Relaxed structures from a DFT study of the aqueous cleavage of the Si-C bond of Si(CH3)2(OH)-CH3 (a cluster model of a low-k organosilicate) by F⁻; 3 further explicit waters

They can include metastable forms and fragments. Learned potentials proposed many of the starting structures.

The reactants' complex (3 C, 1 F, 16 H, 4 O and 1 Si atoms, charge -1, singlet), relaxed in B3LYP-D4 in a continuum of water:
25
pbc="F F F"
C 0.791 0.673 -1.246
Si 1.134 -0.073 0.434
C 1.725 -1.836 0.242
O -0.263 -0.039 1.353
C 2.38 0.948 1.375
F -2.338 -1.066 0.264
O -1.57 -2.435 -1.811
O -1.569 2.446 1.285
O -3.266 1.194 -0.592
H 1.704 0.676 -1.866
H 0.437 1.713 -1.154
H 0.02 0.097 -1.784
H 2.653 -1.872 -0.353
H 0.97 -2.453 -0.273
H 1.931 -2.296 1.222
H -1.071 -0.481 0.949
H 2.57 0.52 2.373
H 2.025 1.983 1.507
H 3.34 0.985 0.833
H -0.653 -2.169 -1.97
H -1.849 -1.907 -1.012
H -2.21 2.146 0.603
H -1.025 1.64 1.424
H -2.939 1.309 -1.497
H -2.926 0.298 -0.305

The products' complex (3 C, 1 F, 16 H, 4 O and 1 Si atoms, charge -1, singlet), relaxed in B3LYP-D4 in a continuum of water:
25
pbc="F F F"
C -0.097 -1.135 2.123
Si -0.866 0.289 1.2
C -2.406 -0.225 0.286
O 0.173 1.105 0.295
C 0.789 -2.071 -1.745
F -1.419 1.301 2.398
O -0.305 1.436 -2.285
O 0.553 3.702 0.684
O 2.721 0.419 0.244
H -0.83 -1.624 2.786
H 0.752 -0.795 2.74
H 0.28 -1.89 1.416
H -2.154 -0.938 -0.516
H -2.898 0.645 -0.179
H -3.13 -0.712 0.96
H 0.405 2.721 0.538
H 1.301 -1.274 -2.305
H 0.86 -3.016 -2.302
H 1.263 -2.186 -0.759
H -0.157 0.568 -2.686
H -0.267 -1.8 -1.609
H 1.08 3.986 -0.077
H -0.136 1.291 -1.306
H 1.745 0.659 0.269
H 2.744 -0.457 -0.167

A reactant or product on its own (3 C, 10 H, 1 O and 1 Si atoms, singlet), relaxed in B3LYP-D4 in a continuum of water:
15
pbc="F F F"
C 0.911 1.222 0.912
Si -0.2 0.143 -0.131
C 0.673 -0.459 -1.662
C -0.86 -1.277 0.886
O -1.486 1.062 -0.714
H 0.367 1.624 1.784
H 1.302 2.073 0.33
H 1.771 0.643 1.29
H 1.034 0.386 -2.272
H 1.545 -1.077 -1.388
H 0.004 -1.074 -2.286
H -1.527 -1.919 0.287
H -0.032 -1.901 1.262
H -1.428 -0.909 1.757
H -2.073 1.462 -0.056

A reactant or product on its own (2 C, 1 F, 7 H, 1 O and 1 Si atoms, singlet), relaxed in B3LYP-D4 in a continuum of water:
12
pbc="F F F"
C 1.7 -0.137 0.07
Si -0.06 0.356 0.309
C -1.263 -0.242 -0.957
O -0.493 -0.086 1.841
F -0.116 1.995 0.263
H 1.798 -1.234 0.082
H 2.074 0.232 -0.899
H 2.335 0.277 0.869
H -1.28 -1.343 -0.981
H -2.281 0.115 -0.73
H -0.985 0.121 -1.96
H -1.429 -0.055 2.092
